Relaxed crystal structures

WZnB (Cmcm), relaxed in r2SCAN:
{"group": "Cmcm", "cell": {"a": 3.093, "b": 14.869, "c": 3.04}, "sites": [["W", "4c", 0, 0.4178, 0.25], ["Zn", "4c", 0, 0.2002, 0.25], ["B", "4c", 0, 0.0344, 0.25]]}

Ta2WZn2 (I4/mmm), relaxed in r2SCAN:
{"group": "I4/mmm", "cell": {"a": 3.259, "c": 15.273}, "sites": [["W", "2a", 0, 0, 0], ["Ta", "4e", 0, 0, 0.4039], ["Zn", "4e", 0, 0, 0.2062]]}

Ir3Zn2Al2 (I4/mmm), relaxed in r2SCAN:
{"group": "I4/mmm", "cell": {"a": 2.994, "c": 20.974}, "sites": [["Ir", "2a", 0, 0, 0], ["Ir", "4e", 0, 0, 0.1422], ["Al", "4e", 0, 0, 0.4271], ["Zn", "4e", 0, 0, 0.2847]]}

Ru3Zn2Si2 (I4/mmm), relaxed in r2SCAN:
{"group": "I4/mmm", "cell": {"a": 2.919, "c": 21.134}, "sites": [["Ru", "2a", 0, 0, 0], ["Ru", "4e", 0, 0, 0.1337], ["Si", "4e", 0, 0, 0.4283], ["Zn", "4e", 0, 0, 0.288]]}

Os3Zn2B2 (P63/mmc), relaxed in r2SCAN:
{"group": "P6_3/mmc", "cell": {"a": 2.823, "c": 24.351}, "sites": [["Os", "2c", "1/3", "2/3", 0.25], ["Os", "4f", "1/3", "2/3", 0.1313], ["B", "4e", 0, 0, 0.1883], ["Zn", "4f", "1/3", "2/3", 0.5437]]}

Ir4Be3Zn2 (I4/mmm), relaxed in r2SCAN:
{"group": "I4/mmm", "cell": {"a": 2.823, "c": 26.632}, "sites": [["Be", "2a", 0, 0, 0], ["Be", "4e", 0, 0, 0.1031], ["Ir", "4e", 0, 0, 0.4487], ["Ir", "4e", 0, 0, 0.3456], ["Zn", "4e", 0, 0, 0.2168]]}

Os2ZnGa2 (I4/mmm), relaxed in r2SCAN:
{"group": "I4/mmm", "cell": {"a": 3.145, "c": 14.08}, "sites": [["Zn", "2a", 0, 0, 0], ["Os", "4e", 0, 0, 0.3918], ["Ga", "4e", 0, 0, 0.1963]]}

Ru4Zn2Si3 (R-3m), relaxed in r2SCAN:
{"group": "R-3m", "cell": {"a": 4.081, "c": 25.667}, "sites": [["Si", "3b", 0, 0, 0.5], ["Si", "6c", 0, 0, 0.0996], ["Ru", "6c", 0, 0, 0.1977], ["Zn", "6c", 0, 0, 0.3059], ["Ru", "6c", 0, 0, 0.4056]]}

Ru4Zn2Si3 (P4/mmm), relaxed in r2SCAN:
{"group": "P4/mmm", "cell": {"a": 2.918, "c": 26.957}, "sites": [["Si", "1a", 0, 0, 0], ["Ru", "2h", 0.5, 0.5, 0.0513], ["Zn", "2g", 0, 0, 0.1122], ["Zn", "2h", 0.5, 0.5, 0.1717], ["Ru", "2g", 0, 0, 0.2334], ["Si", "2h", 0.5, 0.5, 0.2806], ["Ru", "2g", 0, 0, 0.3395], ["Si", "2h", 0.5, 0.5, 0.3907], ["Ru", "2g", 0, 0, 0.4465], ["Si", "1d", 0.5, 0.5, 0.5]]}
